Relaxed surfaces of Sn3Te (P4/mmm)

Miller indices refer to the conventional cell with roughly a = 4.4 Å, c = 6.2 Å. A slab's termination, or an adsorbate's site, needn't be the most stable one. Unless it was free, the lattice is the bulk crystal's, which may come from another functional.

A (110) slab with N added as an adsorbate (NSn9Te3), relaxed in RPBE with the first 8 atoms held:
13
Lattice="6.3199 0 0 0 6.3785 0 0 0 20.5999" pbc="T T F"
Te 0 3.189 5.872
Sn 3.16 0 6.036
Sn 3.16 3.189 5.977
Sn 0 0 6.065
Sn 0 0 9.05
Sn 3.16 0 9.05
Sn 0 3.189 9.05
Te 3.16 3.189 9.05
Sn 5.943 0.468 12.033
Sn 2.901 5.556 12.045
Te 6.046 3.687 12.294
N 1.61 0.671 12.775
Sn 2.123 2.54 13.567
